Relaxed structures: Ra2ZnTeO6

In Ra2ZnTeO6, one Zn atom in 4 was replaced by Cu, Ga or Sb. All runs used one cell of 40 atoms, in which the atoms and the lattice relaxed.

Cu substituting for Zn in Ra2ZnTeO6 (Fm-3m), 1 in 4, spin-polarized, relaxed in r2SCAN (VASP):
{"group": "Pm-3m", "cell": {"a": 8.277}, "sites": [["Cu", "1a", 0, 0, 0], ["O", "6e", 0, 0, 0.2646], ["O", "6f", 0.264, 0.5, 0.5], ["O", "12h", 0, 0.2363, 0.5], ["Ra", "8g", 0.2496, 0.2496, 0.2496], ["Te", "1b", 0.5, 0.5, 0.5], ["Te", "3d", 0, 0, 0.5], ["Zn", "3c", 0, 0.5, 0.5]]}

Cu substituting for Zn in Ra2ZnTeO6 (Fm-3m), 1 in 4, spin-polarized, relaxed in PBEsol (VASP):
{"group": "Pm-3m", "cell": {"a": 8.239}, "sites": [["Cu", "1a", 0, 0, 0], ["O", "6e", 0, 0, 0.2616], ["O", "6f", 0.2616, 0.5, 0.5], ["O", "12h", 0, 0.2388, 0.5], ["Ra", "8g", 0.2495, 0.2495, 0.2495], ["Te", "1b", 0.5, 0.5, 0.5], ["Te", "3d", 0, 0, 0.5], ["Zn", "3c", 0, 0.5, 0.5]]}

Ga substituting for Zn in Ra2ZnTeO6 (Fm-3m), 1 in 4, spin-polarized, relaxed in r2SCAN (VASP):
{"group": "Pm-3m", "cell": {"a": 8.283}, "sites": [["Ga", "1a", 0, 0, 0], ["O", "6e", 0, 0, 0.2549], ["O", "6f", 0.2631, 0.5, 0.5], ["O", "12h", 0, 0.2364, 0.5], ["Ra", "8g", 0.2511, 0.2511, 0.2511], ["Te", "1b", 0.5, 0.5, 0.5], ["Te", "3d", 0, 0, 0.5], ["Zn", "3c", 0, 0.5, 0.5]]}

Ga substituting for Zn in Ra2ZnTeO6 (Fm-3m), 1 in 4, spin-polarized, relaxed in PBEsol (VASP):
{"group": "Pm-3m", "cell": {"a": 8.246}, "sites": [["Ga", "1a", 0, 0, 0], ["O", "6e", 0, 0, 0.2533], ["O", "6f", 0.2604, 0.5, 0.5], ["O", "12h", 0, 0.2389, 0.5], ["Ra", "8g", 0.2511, 0.2511, 0.2511], ["Te", "1b", 0.5, 0.5, 0.5], ["Te", "3d", 0, 0, 0.5], ["Zn", "3c", 0, 0.5, 0.5]]}

Sb substituting for Zn in Ra2ZnTeO6 (Fm-3m), 1 in 4, relaxed in r2SCAN (VASP):
{"group": "Pm-3m", "cell": {"a": 8.383}, "sites": [["O", "6e", 0, 0, 0.2636], ["O", "6f", 0.2578, 0.5, 0.5], ["O", "12h", 0, 0.2337, 0.5], ["Ra", "8g", 0.2545, 0.2545, 0.2545], ["Sb", "1a", 0, 0, 0], ["Te", "1b", 0.5, 0.5, 0.5], ["Te", "3d", 0, 0, 0.5], ["Zn", "3c", 0, 0.5, 0.5]]}

Sb substituting for Zn in Ra2ZnTeO6 (Fm-3m), 1 in 4, relaxed in PBEsol (VASP):
{"group": "Pm-3m", "cell": {"a": 8.342}, "sites": [["O", "6e", 0, 0, 0.2607], ["O", "6f", 0.2564, 0.5, 0.5], ["O", "12h", 0, 0.2367, 0.5], ["Ra", "8g", 0.2548, 0.2548, 0.2548], ["Sb", "1a", 0, 0, 0], ["Te", "1b", 0.5, 0.5, 0.5], ["Te", "3d", 0, 0, 0.5], ["Zn", "3c", 0, 0.5, 0.5]]}
